Relaxed point defects in H2C5Si5 (P3m1)

Each is one defect in a periodic cell, named by the atoms that it adds and removes. Nearby atoms may have rearranged, and its site needn't be the most stable one. Unless it was free, the lattice is the bulk crystal's, which may come from another functional.

One interstitial C atom (C46H18Si45, charge +3, atomic moments summing to 0.6 μB), loosely relaxed in r2SCAN+rVV10:
109
Lattice="9.2382 0 0 4.6191 8.0005 0 0 0 14.9639" pbc="T T T"
H 7.695 2.662 0.002
H 6.155 5.33 0.003
H 0.156 0.086 0.104
H 3.025 0.056 0.052
H 1.564 2.588 0.052
C 6.211 0.015 1.092
C 4.655 2.686 1.092
C 7.723 2.678 1.106
C 6.183 5.345 1.106
C 3.12 5.368 1.092
C 9.275 5.353 1.081
C 0.066 0.035 1.208
C 3.118 0.019 1.155
C 1.577 2.687 1.155
Si 4.68 0.91 1.645
Si 3.13 3.593 1.646
Si 9.243 3.58 1.644
Si 7.724 6.21 1.644
Si 1.605 0.924 1.707
Si 7.727 0.909 1.697
Si 6.184 3.567 1.684
Si 4.653 6.233 1.697
Si 10.81 6.238 1.661
C 4.662 0.897 3.565
C 7.709 0.897 3.603
C 3.109 3.583 3.565
C 6.161 3.554 3.601
C 9.208 3.578 3.567
C 4.635 6.221 3.603
C 7.705 6.18 3.567
C 10.79 6.226 3.582
C 1.567 0.901 3.829
Si 10.773 2.838 4.078
Si 7.848 7.907 4.077
Si 6.185 0 4.202
Si 4.629 2.67 4.215
Si 7.689 2.667 4.224
Si 6.157 5.321 4.224
Si 9.257 5.342 4.191
Si 3.095 5.352 4.202
Si 13.784 7.955 4.265
C 2.122 1.22 5.239
C 2.907 0.131 6.022
C 1.567 2.446 6.022
C 6.133 0.009 6.098
C 4.649 2.682 6.118
C 7.704 2.669 6.115
C 3.076 5.305 6.099
C 6.165 5.333 6.115
C 9.226 5.324 6.086
C 13.783 7.955 6.139
Si 10.793 4.482 6.74
Si 9.278 7.104 6.739
Si 9.16 1.714 6.781
Si 6.176 1.782 6.759
Si 7.689 4.437 6.759
Si 4.632 4.456 6.759
Si 6.067 7.072 6.781
Si 12.267 7.081 6.77
Si 3.214 1.854 6.88
C 6.152 1.77 8.637
C 9.227 1.761 8.64
C 4.61 4.441 8.637
C 7.689 4.438 8.633
C 10.765 4.403 8.599
C 6.14 7.108 8.64
C 9.197 7.12 8.599
C 12.289 7.094 8.639
C 3.077 1.775 8.683
Si 1.521 0.878 9.288
Si 4.629 0.883 9.295
Si 7.681 0.875 9.283
Si 9.218 3.54 9.271
Si 3.08 3.567 9.295
Si 6.152 3.551 9.279
Si 4.599 6.214 9.283
Si 7.676 6.212 9.271
Si 10.754 6.209 9.25
C 10.756 6.21 11.137
C 1.531 0.885 11.171
C 4.615 0.881 11.175
C 7.691 0.881 11.17
C 9.23 3.548 11.158
C 3.07 3.557 11.174
C 6.151 3.552 11.168
C 4.607 6.221 11.17
C 7.687 6.22 11.158
Si 3.069 1.772 11.775
Si 6.153 1.773 11.781
Si 9.227 1.771 11.776
Si 4.612 4.442 11.781
Si 7.689 4.439 11.77
Si 10.759 4.439 11.769
Si 6.147 7.105 11.776
Si 9.224 7.098 11.769
Si 12.296 7.099 11.766
H 3.074 1.774 13.271
H 6.15 1.774 13.275
H 9.227 1.779 13.272
H 4.612 4.439 13.275
H 7.698 4.444 13.265
H 10.755 4.463 13.264
H 6.154 7.1 13.272
H 9.243 7.082 13.264
H 12.259 7.077 13.259
H 9.277 5.354 14.941
H 6.232 0.015 14.952
H 4.668 2.694 14.951
H 3.132 5.385 14.953

One interstitial C atom (C46H18Si45, charge -1, atomic moments summing to 0.5 μB), loosely relaxed in r2SCAN+rVV10:
109
Lattice="9.2382 0 0 4.6191 8.0005 0 0 0 14.9639" pbc="T T T"
H 6.184 0.02 0.049
H 3.093 5.353 0.048
H 9.223 0.065 0.079
H 1.563 2.674 0.051
H 4.641 2.697 0.05
H 7.704 2.682 0.056
H 6.224 5.291 0.084
H 9.25 5.366 0.051
C 3.092 0.021 1.167
C 6.175 0.027 1.152
C 9.249 0.035 1.179
C 1.556 2.684 1.154
C 4.64 2.687 1.153
C 7.715 2.687 1.159
C 6.188 5.341 1.181
C 3.099 5.356 1.151
C 9.252 5.357 1.153
Si 1.604 0.883 1.713
Si 4.58 0.878 1.687
Si 7.708 0.908 1.742
Si 3.095 3.567 1.722
Si 6.172 3.569 1.745
Si 9.256 3.578 1.725
Si 4.642 6.246 1.727
Si 10.787 6.247 1.721
Si 7.717 6.301 1.707
C 1.537 0.916 3.638
C 4.645 0.915 3.625
C 7.707 0.909 3.64
C 3.092 3.573 3.627
C 6.171 3.569 3.64
C 9.251 3.575 3.629
C 4.633 6.24 3.631
C 7.712 6.224 3.637
C 10.79 6.242 3.627
Si 0.016 0.027 4.237
Si 3.095 0.022 4.196
Si 6.167 0.027 4.235
Si 1.551 2.682 4.235
Si 4.637 2.678 4.235
Si 7.714 2.688 4.239
Si 3.094 5.354 4.233
Si 6.181 5.353 4.236
Si 9.247 5.355 4.235
C 0.014 0.023 6.135
C 3.098 0.024 6.116
C 6.177 0.023 6.134
C 1.559 2.694 6.134
C 4.636 2.692 6.133
C 7.716 2.691 6.134
C 3.097 5.358 6.131
C 6.174 5.356 6.134
C 9.259 5.358 6.134
Si 3.101 1.801 6.733
Si 6.178 1.804 6.741
Si 9.259 1.805 6.738
Si 4.639 4.469 6.739
Si 7.719 4.473 6.739
Si 10.799 4.472 6.741
Si 6.182 7.14 6.731
Si 9.255 7.141 6.734
Si 12.336 7.138 6.739
C 3.105 1.807 8.627
C 6.183 1.808 8.639
C 9.261 1.81 8.631
C 4.642 4.472 8.631
C 7.722 4.476 8.633
C 10.801 4.475 8.635
C 6.181 7.143 8.626
C 9.26 7.143 8.63
C 12.338 7.142 8.632
Si 1.567 0.925 9.242
Si 3.105 3.586 9.247
Si 4.642 6.253 9.241
Si 7.724 6.257 9.247
Si 10.801 6.256 9.25
Si 4.644 0.921 9.252
Si 7.727 0.921 9.253
Si 6.185 3.59 9.252
Si 9.264 3.589 9.251
C 1.572 0.939 11.129
C 3.105 3.591 11.145
C 9.267 3.596 11.15
C 4.639 6.253 11.128
C 7.731 6.26 11.141
C 10.801 6.26 11.147
C 4.65 0.927 11.153
C 7.728 0.925 11.156
C 6.187 3.593 11.155
Si 4.64 4.48 11.741
Si 12.343 7.141 11.745
Si 6.177 7.154 11.724
Si 3.105 1.813 11.755
Si 6.185 1.813 11.759
Si 9.27 1.814 11.75
Si 7.726 4.485 11.753
Si 10.804 4.481 11.75
Si 9.262 7.146 11.76
H 3.1 1.816 13.247
H 9.273 1.829 13.245
H 4.621 4.467 13.235
H 7.734 4.477 13.247
H 10.807 4.479 13.245
H 12.324 7.129 13.239
H 6.188 1.814 13.253
H 9.266 7.141 13.252
C 6.044 7.148 13.523
H 5.313 6.47 13.956
H 6.643 7.709 14.257

One interstitial C atom (C46H18Si45, charge -3, atomic moments summing to 0.5 μB), loosely relaxed in r2SCAN+rVV10:
109
Lattice="9.2382 0 0 4.6191 8.0005 0 0 0 14.9639" pbc="T T T"
H 4.606 2.675 0.026
H 7.704 2.654 0.038
H 10.75 2.655 0.035
H 9.23 5.333 0.036
H 6.122 5.364 0.036
H 12.323 5.365 0.035
H 7.649 7.984 0.025
H 10.807 7.974 0.028
C 3.063 0.005 1.133
C 6.152 0.004 1.135
C 4.608 2.671 1.129
C 7.688 2.666 1.141
C 10.768 2.667 1.138
C 6.14 5.342 1.14
C 9.227 5.334 1.139
C 12.312 5.341 1.138
C 9.226 0.007 1.232
Si 1.482 0.864 1.696
Si 4.605 0.882 1.695
Si 7.728 0.863 1.698
Si 9.225 3.548 1.714
Si 3.063 3.56 1.705
Si 6.149 3.559 1.705
Si 7.679 6.228 1.706
Si 10.77 6.228 1.708
Si 4.604 6.278 1.712
C 1.544 0.895 3.626
C 4.603 0.883 3.602
C 7.661 0.896 3.629
C 9.223 3.549 3.619
C 3.065 3.552 3.609
C 6.144 3.553 3.608
C 4.604 6.198 3.631
C 7.683 6.219 3.612
C 10.763 6.219 3.614
Si 3.068 0.004 4.231
Si 6.144 0.004 4.233
Si 9.225 0.001 4.194
Si 4.608 2.66 4.219
Si 7.679 2.659 4.234
Si 10.772 2.659 4.233
Si 6.142 5.332 4.23
Si 9.225 5.333 4.231
Si 12.31 5.331 4.231
C 9.229 0 6.103
C 4.611 2.658 6.104
C 7.687 2.669 6.123
C 10.771 2.668 6.122
C 6.155 5.332 6.114
C 9.229 5.334 6.12
C 12.305 5.332 6.115
C 7.696 7.994 6.12
C 10.761 7.994 6.121
Si 3.077 1.772 6.744
Si 6.151 1.772 6.748
Si 9.231 1.776 6.741
Si 4.614 4.44 6.727
Si 7.691 4.449 6.748
Si 10.773 4.448 6.746
Si 6.151 7.116 6.743
Si 12.313 7.116 6.742
Si 9.231 7.11 6.765
C 3.081 1.771 8.622
C 6.156 1.769 8.631
C 9.234 1.784 8.616
C 4.62 4.433 8.586
C 7.693 4.453 8.62
C 10.78 4.451 8.615
C 6.153 7.12 8.614
C 9.234 7.108 8.649
C 12.316 7.12 8.609
Si 3.085 3.558 9.242
Si 6.157 3.557 9.245
Si 1.533 0.893 9.269
Si 4.618 0.884 9.287
Si 7.707 0.883 9.282
Si 9.24 3.568 9.253
Si 4.615 6.219 9.256
Si 7.677 6.232 9.297
Si 10.798 6.23 9.296
C 1.538 0.944 11.125
C 3.089 3.553 11.113
C 6.165 3.552 11.124
C 9.245 3.586 11.126
C 4.617 6.186 11.057
C 4.623 0.884 11.196
C 7.714 0.927 11.153
C 7.678 6.233 11.169
C 10.814 6.237 11.153
Si 4.619 4.477 11.683
Si 7.692 4.463 11.724
Si 10.795 4.473 11.712
Si 3.065 1.784 11.768
Si 6.176 1.782 11.76
Si 9.247 1.798 11.763
Si 9.25 7.076 11.79
Si 6.162 7.238 11.991
Si 12.429 7.207 12.01
H 7.234 7.712 13.066
H 9.25 1.963 13.246
H 4.609 4.391 13.184
H 7.693 4.404 13.225
H 10.799 4.417 13.214
C 4.721 7.318 13.162
H 11.455 7.468 13.191
H 6.172 1.877 13.251
H 3.052 1.951 13.251
H 9.303 7.01 13.273
H 4.715 7.209 14.253

One interstitial H atom (C45H19Si45, charge +1), loosely relaxed in r2SCAN+rVV10:
109
Lattice="9.2382 0 0 4.6191 8.0005 0 0 0 14.9639" pbc="T T T"
H 3.074 0.006 0.031
H 6.131 0.004 0.036
H 1.544 2.656 0.031
H 4.604 2.658 0.035
H 7.681 2.69 0.021
H 3.073 5.31 0.038
H 6.17 5.308 0.021
H 9.24 5.333 0.028
H 13.139 7.545 0.112
H 0.574 0.371 0.192
C 13.744 7.941 0.962
C 4.607 2.66 1.138
C 7.69 2.683 1.123
C 10.758 2.657 1.133
C 6.169 5.319 1.124
C 9.242 5.334 1.131
C 12.312 5.326 1.141
C 7.682 7.986 1.133
C 10.763 7.998 1.14
Si 4.61 0.887 1.734
Si 7.645 0.932 1.718
Si 3.074 3.549 1.734
Si 6.144 3.546 1.724
Si 9.221 3.563 1.724
Si 4.636 6.156 1.723
Si 7.699 6.201 1.724
Si 10.77 6.217 1.73
Si 1.63 0.936 1.772
C 1.515 0.873 3.612
C 4.602 0.879 3.625
C 7.688 0.883 3.603
C 3.063 3.544 3.624
C 6.141 3.545 3.619
C 9.222 3.549 3.617
C 4.611 6.215 3.604
C 7.687 6.209 3.617
C 10.766 6.214 3.622
Si 7.686 2.665 4.245
Si 10.759 2.674 4.249
Si 6.153 5.323 4.246
Si 9.229 5.327 4.247
Si 12.304 5.327 4.245
Si 7.695 7.98 4.249
Si 10.766 7.991 4.244
Si 13.833 7.987 4.242
Si 4.606 2.659 4.252
C 4.607 2.66 6.136
C 7.688 2.66 6.13
C 10.766 2.657 6.13
C 6.148 5.328 6.131
C 9.228 5.327 6.131
C 12.309 5.327 6.13
C 7.684 7.995 6.13
C 10.768 7.996 6.13
C 13.846 7.994 6.123
Si 3.071 1.774 6.756
Si 6.15 1.775 6.755
Si 9.227 1.773 6.754
Si 4.612 4.44 6.756
Si 7.691 4.441 6.755
Si 10.77 4.441 6.753
Si 6.149 7.106 6.754
Si 9.23 7.107 6.753
Si 12.309 7.107 6.753
C 3.073 1.776 8.644
C 6.152 1.776 8.645
C 9.231 1.775 8.643
C 4.613 4.442 8.645
C 7.692 4.442 8.645
C 10.773 4.442 8.643
C 6.151 7.109 8.643
C 9.232 7.111 8.643
C 12.311 7.109 8.643
Si 1.536 0.889 9.265
Si 4.615 0.889 9.269
Si 7.694 0.889 9.267
Si 3.076 3.556 9.269
Si 6.155 3.556 9.269
Si 9.235 3.556 9.267
Si 4.614 6.222 9.267
Si 7.695 6.223 9.267
Si 10.774 6.222 9.268
C 1.539 0.892 11.166
C 4.619 0.892 11.171
C 7.699 0.892 11.171
C 3.079 3.558 11.171
C 6.159 3.559 11.171
C 9.238 3.558 11.171
C 4.619 6.226 11.171
C 7.697 6.226 11.17
C 10.777 6.226 11.171
Si 3.076 1.778 11.767
Si 6.155 1.78 11.77
Si 9.237 1.778 11.766
Si 4.617 4.445 11.769
Si 7.695 4.446 11.771
Si 10.776 4.445 11.769
Si 6.156 7.115 11.766
Si 9.235 7.113 11.769
Si 12.315 7.113 11.762
H 3.07 1.775 13.267
H 6.153 1.777 13.268
H 9.244 1.771 13.268
H 4.614 4.444 13.268
H 7.693 4.445 13.267
H 10.776 4.447 13.267
H 6.153 7.122 13.269
H 9.236 7.112 13.267
H 12.313 7.111 13.267

Si in place of one C atom (C44H18Si46, charge +2), loosely relaxed in r2SCAN+rVV10:
108
Lattice="9.2382 0 0 4.6191 8.0005 0 0 0 14.9639" pbc="T T T"
H 4.622 2.689 0.027
H 7.638 2.749 0.018
H 6.173 5.279 0.024
H 12.295 5.304 0.005
H 9.248 5.36 0.016
Si 13.787 7.955 0.582
C 4.615 2.681 1.13
C 10.759 2.705 1.098
C 7.671 2.754 1.118
C 6.2 5.293 1.125
C 12.291 5.324 1.106
C 9.252 5.359 1.119
C 7.702 7.983 1.091
C 10.745 7.998 1.094
Si 4.624 0.929 1.741
Si 7.569 1.043 1.732
Si 3.099 3.567 1.743
Si 6.155 3.572 1.747
Si 9.222 3.6 1.723
Si 7.711 6.206 1.727
Si 10.776 6.23 1.73
Si 1.717 1.013 1.789
Si 4.667 6.062 1.752
C 1.546 0.906 3.605
C 4.611 0.899 3.611
C 7.689 0.912 3.591
C 3.072 3.562 3.615
C 6.146 3.56 3.625
C 9.229 3.569 3.61
C 4.622 6.217 3.608
C 7.692 6.227 3.613
C 10.777 6.233 3.613
Si 9.222 0.001 4.226
Si 6.151 0.001 4.253
Si 4.613 2.677 4.271
Si 7.694 2.688 4.262
Si 10.761 2.697 4.265
Si 6.162 5.335 4.267
Si 9.236 5.346 4.253
Si 12.305 5.344 4.259
Si 7.705 7.989 4.264
C 3.074 0.012 6.127
C 6.159 0.016 6.122
C 9.236 0.013 6.102
C 4.614 2.678 6.138
C 7.696 2.679 6.13
C 10.775 2.678 6.129
C 6.157 5.345 6.134
C 9.237 5.346 6.127
C 12.317 5.345 6.127
Si 3.078 1.791 6.765
Si 6.159 1.793 6.764
Si 9.235 1.79 6.757
Si 4.619 4.459 6.766
Si 7.7 4.458 6.762
Si 10.777 4.46 6.76
Si 6.155 7.124 6.759
Si 9.239 7.125 6.756
Si 12.318 7.126 6.755
C 3.08 1.793 8.644
C 6.161 1.793 8.643
C 9.239 1.79 8.636
C 4.62 4.46 8.645
C 7.699 4.458 8.637
C 10.782 4.458 8.635
C 6.157 7.129 8.639
C 9.241 7.131 8.63
C 12.321 7.129 8.635
Si 1.542 0.907 9.269
Si 4.623 0.907 9.269
Si 7.703 0.906 9.269
Si 3.083 3.572 9.272
Si 6.162 3.572 9.271
Si 9.243 3.574 9.259
Si 4.622 6.24 9.271
Si 7.706 6.239 9.254
Si 10.779 6.238 9.255
C 7.711 6.239 11.142
C 10.778 6.239 11.143
C 1.546 0.908 11.171
C 4.626 0.908 11.169
C 7.706 0.909 11.171
C 3.086 3.576 11.17
C 6.166 3.577 11.17
C 9.245 3.581 11.15
C 4.627 6.245 11.175
Si 12.306 7.122 11.746
Si 3.084 1.796 11.766
Si 6.163 1.796 11.767
Si 9.243 1.809 11.752
Si 4.624 4.463 11.77
Si 7.706 4.466 11.758
Si 10.779 4.465 11.754
Si 6.181 7.122 11.751
Si 9.242 7.124 11.751
H 9.241 1.886 13.245
H 6.261 7.086 13.24
H 12.219 7.084 13.236
H 3.08 1.794 13.268
H 6.167 1.791 13.269
H 4.621 4.461 13.271
H 7.712 4.472 13.257
H 10.773 4.475 13.255
H 9.243 7.109 13.252
H 4.626 7.871 14.106
H 3.109 0.027 14.955
H 6.098 0.007 14.957
H 1.576 2.699 14.962

Si in place of one C atom (C44H18Si46, charge +4), loosely relaxed in r2SCAN+rVV10:
108
Lattice="9.2382 0 0 4.6191 8.0005 0 0 0 14.9639" pbc="T T T"
H 3.106 0.036 0.014
Si 9.421 1.028 0.003
H 4.603 2.695 0.016
H 7.503 2.851 0.041
C 10.636 2.59 0.985
C 6.153 0.001 1.066
C 4.571 2.681 1.119
C 7.605 2.773 1.132
C 12.265 5.335 1.077
C 6.126 5.388 1.098
C 9.215 5.362 1.093
C 7.721 7.984 1.112
Si 4.636 0.914 1.74
Si 7.568 0.998 1.709
Si 3.073 3.556 1.746
Si 9.158 3.627 1.715
Si 7.686 6.219 1.728
Si 10.736 6.239 1.706
Si 6.079 3.593 1.773
Si 4.579 5.976 1.811
Si 1.785 0.971 1.862
C 1.531 0.901 3.634
C 4.609 0.895 3.613
C 7.695 0.9 3.564
C 3.038 3.553 3.604
C 6.119 3.569 3.633
C 9.217 3.563 3.592
C 4.589 6.226 3.606
C 7.675 6.224 3.609
C 10.752 6.231 3.59
Si 9.213 0.009 4.242
Si 7.681 2.685 4.246
Si 9.222 5.345 4.249
Si 10.764 7.998 4.243
Si 4.596 2.667 4.271
Si 10.74 2.7 4.275
Si 6.161 5.337 4.273
Si 12.261 5.341 4.258
Si 7.718 7.982 4.278
C 3.07 0 6.137
C 6.156 0.003 6.115
C 9.227 0 6.11
C 4.599 2.668 6.135
C 7.685 2.664 6.121
C 10.762 2.668 6.137
C 6.141 5.338 6.134
C 9.227 5.333 6.123
C 12.305 5.332 6.123
Si 12.308 7.111 6.75
Si 3.071 1.779 6.765
Si 6.146 1.779 6.751
Si 9.225 1.778 6.752
Si 4.607 4.444 6.762
Si 7.69 4.446 6.75
Si 10.766 4.451 6.762
Si 6.152 7.111 6.756
Si 9.241 7.112 6.758
C 6.151 1.777 8.639
C 4.614 4.439 8.643
C 7.693 4.439 8.634
C 10.78 4.446 8.649
C 6.158 7.102 8.641
C 9.245 7.11 8.641
C 12.317 7.103 8.637
C 3.079 1.774 8.651
C 9.236 1.771 8.659
Si 1.561 0.869 9.239
Si 7.676 0.874 9.23
Si 9.238 3.577 9.233
Si 4.621 0.884 9.275
Si 3.083 3.553 9.276
Si 6.156 3.555 9.267
Si 4.619 6.213 9.264
Si 7.712 6.217 9.253
Si 10.782 6.224 9.278
C 7.727 6.206 11.14
C 1.559 0.862 11.2
C 4.628 0.883 11.182
C 7.695 0.878 11.175
C 3.087 3.547 11.179
C 6.168 3.552 11.171
C 9.25 3.561 11.181
C 4.63 6.211 11.166
C 10.795 6.22 11.19
Si 9.245 1.767 11.4
Si 6.185 7.052 11.745
Si 3.1 1.778 11.784
Si 6.153 1.784 11.779
Si 4.626 4.434 11.772
Si 7.692 4.445 11.771
Si 10.802 4.441 11.784
Si 9.245 7.102 11.777
Si 12.34 7.093 11.776
H 6.255 6.96 13.232
H 3.077 1.767 13.288
H 6.184 1.772 13.28
H 4.624 4.437 13.274
H 10.779 4.42 13.286
H 7.707 4.45 13.271
H 9.215 7.095 13.278
H 12.368 7.147 13.287
H 8.751 1.785 13.897
H 1.116 0.121 14.294
H 6.103 0.017 14.93
H 1.757 2.786 14.916
H 3.089 5.302 14.942
H 6.098 5.314 14.962
H 9.195 5.373 14.954

Si in place of one C atom (C44H18Si46, charge +6), loosely relaxed in r2SCAN+rVV10:
108
Lattice="9.2382 0 0 4.6191 8.0005 0 0 0 14.9639" pbc="T T T"
H 13.851 7.995 0.01
C 4.617 2.665 1.093
C 7.696 2.677 1.085
C 10.775 2.677 1.084
C 6.167 5.325 1.086
C 9.237 5.332 1.092
C 12.307 5.326 1.086
C 7.706 7.992 1.084
C 10.767 7.994 1.086
C 13.855 7.998 1.118
Si 1.564 0.902 1.593
Si 4.614 0.89 1.649
Si 7.664 0.904 1.595
Si 3.079 3.548 1.649
Si 9.233 3.559 1.646
Si 4.616 6.183 1.595
Si 7.7 6.214 1.647
Si 10.768 6.215 1.647
Si 6.149 3.548 1.651
C 1.551 0.894 3.572
C 4.612 0.888 3.581
C 7.672 0.897 3.577
C 3.077 3.547 3.581
C 6.149 3.548 3.582
C 9.232 3.552 3.58
C 4.614 6.192 3.578
C 7.694 6.216 3.58
C 10.771 6.217 3.581
Si 13.851 7.995 3.696
Si 7.695 2.682 4.145
Si 10.773 2.681 4.139
Si 6.171 5.32 4.146
Si 12.299 5.32 4.143
Si 7.709 7.988 4.139
Si 10.758 7.989 4.142
Si 4.615 2.663 4.185
Si 9.235 5.331 4.164
C 3.089 0.034 6.086
C 6.139 0.033 6.086
C 1.573 2.659 6.086
C 4.619 2.666 6.122
C 7.666 2.67 6.09
C 3.096 5.299 6.087
C 6.146 5.302 6.09
C 9.233 5.329 6.109
Si 9.236 2.111 6.725
Si 7.705 4.449 6.733
Si 10.761 4.454 6.745
Si 6.443 6.944 6.725
Si 12.04 6.951 6.728
Si 9.238 7.09 6.747
Si 3.104 1.793 6.756
Si 6.139 1.796 6.754
Si 4.624 4.419 6.754
Si 13.851 7.995 7.855
C 9.237 1.717 8.64
C 7.689 4.44 8.632
C 10.789 4.442 8.64
C 6.106 7.14 8.642
C 9.24 7.123 8.643
C 12.367 7.14 8.648
C 3.094 1.787 8.653
C 6.142 1.79 8.653
C 4.621 4.424 8.653
Si 4.621 0.902 9.323
Si 3.09 3.553 9.323
Si 6.155 3.554 9.324
Si 9.241 3.625 9.322
Si 7.757 6.193 9.323
Si 10.729 6.195 9.329
Si 1.66 0.96 9.419
Si 7.577 0.964 9.425
Si 4.622 6.08 9.426
C 1.551 0.898 11.243
C 4.627 0.9 11.207
C 7.701 0.899 11.248
C 3.09 3.561 11.207
C 6.166 3.562 11.208
C 9.247 3.554 11.179
C 4.627 6.223 11.25
C 7.699 6.235 11.18
C 10.792 6.234 11.185
Si 7.7 4.448 11.816
Si 10.79 4.446 11.818
Si 9.243 7.125 11.818
Si 3.104 1.794 11.861
Si 6.143 1.796 11.863
Si 9.243 1.796 11.85
Si 4.625 4.424 11.863
Si 6.175 7.109 11.851
Si 12.312 7.11 11.852
H 3.098 1.791 13.345
H 6.146 1.796 13.347
H 9.243 1.825 13.334
H 4.626 4.425 13.348
H 7.75 4.476 13.301
H 10.742 4.47 13.302
H 6.2 7.095 13.335
H 9.241 7.073 13.303
H 12.289 7.097 13.336
H 7.688 2.69 14.944
H 10.779 2.691 14.943
H 6.175 5.311 14.944
H 12.291 5.312 14.945
H 7.721 7.988 14.943
H 10.747 7.986 14.945
H 4.616 2.664 14.953
H 9.233 5.33 14.951

Si in place of one C atom (C44H18Si46, charge +3, atomic moments summing to 0.5 μB), loosely relaxed in r2SCAN+rVV10:
108
Lattice="9.2382 0 0 4.6191 8.0005 0 0 0 14.9639" pbc="T T T"
H 3.101 0.002 0.027
H 4.601 2.686 0.018
H 7.502 2.861 0.028
H 6.106 5.33 0.011
C 10.601 2.536 0.979
C 4.561 2.675 1.12
C 7.583 2.787 1.125
C 9.223 5.349 1.098
C 12.272 5.342 1.09
C 6.127 5.386 1.112
C 7.733 7.971 1.126
C 10.762 7.999 1.074
Si 4.626 0.906 1.74
Si 7.582 0.994 1.659
Si 3.068 3.553 1.742
Si 9.151 3.608 1.705
Si 7.692 6.209 1.732
Si 10.739 6.237 1.709
Si 1.71 0.88 1.841
Si 6.062 3.608 1.767
Si 4.592 6.078 1.797
C 7.699 0.896 3.545
C 1.534 0.89 3.644
C 4.607 0.891 3.616
C 3.037 3.55 3.603
C 6.115 3.568 3.633
C 9.218 3.556 3.588
C 4.591 6.222 3.622
C 7.677 6.217 3.617
C 10.753 6.227 3.595
Si 9.213 0.006 4.246
Si 7.679 2.678 4.233
Si 9.224 5.338 4.248
Si 10.77 8 4.232
Si 4.594 2.664 4.267
Si 10.743 2.686 4.267
Si 6.155 5.335 4.275
Si 12.269 5.338 4.257
Si 7.713 7.982 4.277
C 3.071 -0.001 6.141
C 6.157 0.004 6.112
C 9.223 0.002 6.118
C 4.597 2.667 6.137
C 7.685 2.663 6.115
C 10.761 2.667 6.136
C 6.142 5.338 6.141
C 9.229 5.332 6.126
C 12.303 5.332 6.129
Si 3.067 1.778 6.771
Si 6.148 1.779 6.753
Si 9.224 1.78 6.757
Si 4.607 4.444 6.766
Si 7.691 4.444 6.753
Si 10.766 4.449 6.767
Si 6.15 7.116 6.762
Si 9.241 7.113 6.757
Si 12.307 7.115 6.756
C 6.154 1.779 8.643
C 4.614 4.444 8.648
C 7.698 4.44 8.639
C 9.245 7.114 8.641
C 12.316 7.112 8.645
C 3.072 1.776 8.66
C 9.235 1.777 8.653
C 10.776 4.447 8.656
C 6.156 7.113 8.65
Si 1.542 0.885 9.271
Si 4.62 0.89 9.275
Si 7.691 0.89 9.254
Si 3.08 3.557 9.28
Si 6.158 3.559 9.269
Si 9.238 3.562 9.26
Si 4.619 6.22 9.268
Si 7.71 6.222 9.254
Si 10.782 6.228 9.279
C 7.725 6.216 11.139
C 1.545 0.878 11.222
C 4.626 0.891 11.181
C 7.699 0.891 11.18
C 3.086 3.555 11.182
C 6.166 3.559 11.173
C 9.249 3.56 11.192
C 4.627 6.218 11.169
C 10.794 6.229 11.193
Si 9.232 1.78 11.651
Si 6.185 7.064 11.749
Si 3.095 1.783 11.787
Si 6.155 1.787 11.776
Si 4.624 4.442 11.775
Si 10.796 4.449 11.785
Si 7.696 4.453 11.768
Si 9.242 7.11 11.774
Si 12.338 7.109 11.774
H 6.262 6.932 13.23
H 3.094 1.787 13.291
H 6.181 1.777 13.278
H 4.625 4.445 13.276
H 10.781 4.43 13.287
H 7.705 4.471 13.267
H 9.208 7.103 13.273
H 12.375 7.166 13.286
H 9.079 1.805 13.421
H 1.062 0.06 14.362
Si 9.349 1.016 14.924
H 1.743 2.725 14.917
H 10.702 7.996 14.938
H 3.08 5.324 14.954
H 9.2 5.368 14.96
